Relaxed surfaces of NbTi2Pt6 (Immm)

Miller indices refer to the conventional cell with roughly a = 8.3 Å, b = 8.4 Å, c = 3.9 Å. A slab's termination, or an adsorbate's site, needn't be the most stable one. Unless it was free, the lattice is the bulk crystal's, which may come from another functional.

A (110) slab (2 Nb, 12 Pt and 4 Ti atoms), relaxed in RPBE:
18
Lattice="3.8842 0 0 1.9421 6.0912 0 0 0 24.9938" pbc="T T F"
Pt 1.942 0.061 7.437
Ti 3.884 2.188 7.528
Pt 1.942 4.039 7.481
Nb 3.884 0.008 9.392
Pt 1.942 2.015 9.396
Pt 3.884 4.034 9.538
Pt 3.884 6.083 11.444
Pt 3.884 2.064 11.541
Ti 1.942 4.1 11.478
Pt 3.884 0.083 13.55
Ti 1.942 2.066 13.516
Pt 3.884 4.102 13.452
Pt 3.884 2.133 15.456
Nb 1.942 0.067 15.602
Pt 1.942 4.151 15.598
Pt 1.942 2.127 17.513
Ti 3.884 3.978 17.466
Pt 3.884 0.014 17.557

A (110) slab with H added as an adsorbate (1 H, 4 Nb, 24 Pt and 8 Ti atoms), relaxed in RPBE with the first 24 atoms held:
37
Lattice="1.9421 6.0912 0 -7.7684 0 0 0 0 24.9938" pbc="T T F"
Pt -5.826 0.061 6.187
Pt -1.942 0.061 6.187
Pt -5.826 4.039 6.231
Pt -1.942 4.039 6.231
Ti -3.884 2.188 6.278
Ti 0 2.188 6.278
Nb -3.884 0.008 8.142
Nb 0 0.008 8.142
Pt -5.826 2.015 8.146
Pt -1.942 2.015 8.146
Pt -3.884 4.034 8.288
Pt 0 4.034 8.288
Ti -5.826 4.1 10.228
Ti -1.942 4.1 10.228
Pt -3.884 6.083 10.194
Pt 0 6.083 10.194
Pt -3.884 2.064 10.291
Pt 0 2.064 10.291
Pt -3.884 4.102 12.202
Pt 0 4.102 12.202
Pt -3.884 0.083 12.3
Pt 0 0.083 12.3
Ti -5.826 2.066 12.266
Ti -1.942 2.066 12.266
Pt -3.901 2.123 14.199
Pt -0.041 2.123 14.212
Nb -5.835 0.046 14.347
Nb -1.939 0.063 14.345
Pt -5.849 4.138 14.33
Pt -1.952 4.16 14.39
Pt -5.862 2.124 16.25
Ti -3.958 3.947 16.229
Ti -0.006 3.954 16.235
Pt -1.93 2.117 16.286
Pt -5.738 6.065 16.309
Pt -1.844 6.077 16.357
H -2.919 1.21 17.412

A (110) slab with H added as an adsorbate (1 H, 4 Nb, 24 Pt and 8 Ti atoms), relaxed in RPBE with the first 24 atoms held:
37
Lattice="1.9421 6.0912 0 -7.7684 0 0 0 0 24.9938" pbc="T T F"
Pt -5.826 0.061 6.187
Pt -1.942 0.061 6.187
Pt -5.826 4.039 6.231
Pt -1.942 4.039 6.231
Ti -3.884 2.188 6.278
Ti 0 2.188 6.278
Nb -3.884 0.008 8.142
Nb 0 0.008 8.142
Pt -5.826 2.015 8.146
Pt -1.942 2.015 8.146
Pt -3.884 4.034 8.288
Pt 0 4.034 8.288
Ti -5.826 4.1 10.228
Ti -1.942 4.1 10.228
Pt -3.884 6.083 10.194
Pt 0 6.083 10.194
Pt -3.884 2.064 10.291
Pt 0 2.064 10.291
Pt -3.884 4.102 12.202
Pt 0 4.102 12.202
Pt -3.884 0.083 12.3
Pt 0 0.083 12.3
Ti -5.826 2.066 12.266
Ti -1.942 2.066 12.266
Pt -3.839 2.113 14.219
Pt -0.047 2.104 14.228
Nb -5.829 0.037 14.345
Pt -5.839 4.123 14.334
Pt -1.928 4.147 14.319
Nb -1.94 0.033 14.357
Pt -5.829 2.108 16.238
Ti -3.881 3.899 16.247
Pt -3.927 0.018 16.274
Ti -0.004 3.866 16.26
Pt -5.783 6.07 16.298
Pt -1.952 2.2 16.432
H -1.955 1.979 18.009
